Relaxed structures from a DFT study of an adlayer of NH2 on Ni/Si-terminated NiSi(111)

They can include metastable forms and reference structures, such as a clean host or a free molecule. Learned potentials proposed many of the starting structures, and made any amorphous part.

A slab (H36N18Ni42Si48), relaxed in rev-vdW-DF2 with the first 51 atoms held:
144
Lattice="12.2077 0 0 -3.6401 9.4845 0 0 0 25" pbc="T T F"
Si 10.925 0.632 6
Si 5.643 3.794 6
Si 0.36 6.955 6
Ni 10.224 2.833 6.214
Ni 4.942 5.995 6.214
Ni -0.341 9.156 6.214
Si 5.426 0.475 6.349
Si 0.144 3.637 6.349
Si 7.069 6.798 6.349
Si 1.746 1.488 6.425
Si 8.671 4.65 6.425
Si 3.389 7.811 6.425
Ni 3.874 2.291 6.56
Ni -1.409 5.453 6.56
Ni 5.516 8.614 6.56
Si 8.455 1.331 6.774
Si 3.172 4.492 6.774
Si -2.11 7.654 6.774
Ni 6.365 2.25 7.511
Ni 1.083 5.412 7.511
Ni 8.008 8.573 7.511
Ni -0.119 1.743 7.78
Ni 6.806 4.905 7.78
Ni 1.523 8.066 7.78
Si 9.998 2.662 8.517
Si 4.716 5.824 8.517
Si -0.567 8.985 8.517
Ni 2.372 1.702 8.731
Ni 9.297 4.863 8.731
Ni 4.015 8.025 8.731
Si 6.102 0.357 8.942
Si 4.499 2.505 8.866
Si 0.82 3.518 8.942
Si -0.783 5.667 8.866
Si 7.745 6.68 8.942
Si 6.142 8.828 8.866
Ni 8.229 1.16 9.077
Ni 2.947 4.321 9.077
Ni -2.336 7.483 9.077
Si 0.603 0.2 9.291
Si 7.528 3.361 9.291
Si 2.246 6.522 9.291
Ni 10.721 1.119 10.028
Ni 5.438 4.28 10.028
Ni 0.156 7.441 10.028
Ni 4.236 0.612 10.296
Ni -1.046 3.773 10.296
Ni 5.879 6.934 10.296
Si 2.147 1.531 11.033
Si 9.072 4.692 11.033
Si 3.789 7.854 11.033
Si 5.193 2.391 11.348
Si -0.09 5.552 11.348
Si 6.835 8.713 11.348
Si 8.827 1.315 11.418
Si 3.544 4.476 11.418
Si -1.738 7.638 11.418
Ni 6.663 0.569 11.521
Ni 7.371 3.132 11.508
Ni 1.38 3.73 11.524
Ni 2.089 6.293 11.508
Ni 8.306 6.891 11.523
Ni -3.194 9.455 11.508
Si -0.268 2.135 11.79
Si 6.658 5.297 11.79
Si 1.375 8.459 11.791
Ni 9.875 3.041 12.465
Ni 4.592 6.202 12.465
Ni -0.69 9.364 12.465
Ni 3.344 2.471 12.773
Ni -1.939 5.633 12.773
Ni 4.986 8.795 12.774
Ni 5.886 2.322 13.494
Ni 0.604 5.486 13.494
Ni 7.531 8.649 13.494
Si 9.962 1.08 13.7
Si 4.68 4.241 13.699
Si -0.603 7.404 13.7
Si 1.923 3.796 14.048
Si 8.848 6.958 14.049
Si 7.205 0.634 14.05
Ni -0.527 2.561 14.061
Ni 6.398 5.723 14.061
Ni 1.116 8.886 14.061
Si 3.108 1.037 14.553
Si 10.032 4.199 14.551
Si 4.748 7.36 14.551
Si -0.109 0.432 15.023
Si 6.815 3.593 15.022
Si 1.532 6.755 15.022
N 8.73 1.074 15.068
N 3.447 4.236 15.065
N -1.835 7.398 15.066
N 1.616 0.527 15.425
N 0.861 3.125 15.366
N 8.54 3.689 15.424
N 7.786 6.285 15.365
N 3.257 6.85 15.424
N 2.503 9.447 15.367
H 8.697 1.994 15.549
H 3.413 5.157 15.544
H -1.868 8.318 15.547
H 8.841 0.265 15.712
H 3.557 3.428 15.711
H -1.724 6.589 15.711
H 1.27 2.354 15.904
H 8.195 5.513 15.901
H 2.911 8.677 15.906
H 5.819 0.696 15.998
H 0.539 3.858 15.996
H 7.464 7.017 15.997
N 3.782 1.688 16.133
H 4.759 1.988 16.08
N -1.501 4.847 16.131
H -0.524 5.148 16.076
N 5.423 8.009 16.131
H 6.402 8.306 16.075
H 1.758 0.522 16.442
H 8.683 3.679 16.44
H 3.399 6.842 16.441
N 11.538 0.46 16.729
N 6.255 3.623 16.729
N 0.972 6.785 16.729
H 10.56 0.695 16.914
H 3.701 1.04 16.926
H 5.278 3.861 16.914
H -1.58 4.198 16.923
H -0.006 7.02 16.914
H 5.342 7.362 16.924
H -0.114 1.038 17.369
H 6.812 4.203 17.366
H 1.528 7.365 17.366
H 8.237 0.435 17.838
H 7.446 1.887 17.797
H 2.953 3.594 17.834
H 2.165 5.048 17.802
H -2.33 6.747 17.832
H -3.117 8.202 17.802
N 8.275 1.405 18.172
N 2.995 4.562 18.171
N -2.289 7.715 18.171
H 8.166 1.371 19.188
H 2.892 4.526 19.188
H -2.394 7.676 19.188
